Relaxed crystal structures

Ni2NbGa (Fm-3m), relaxed in PBEsol:
{"group": "Fm-3m", "cell": {"a": 5.91}, "sites": [["Ni", "8c", 0.25, 0.25, 0.25], ["Nb", "4a", 0, 0, 0], ["Ga", "4b", 0.5, 0.5, 0.5]]}
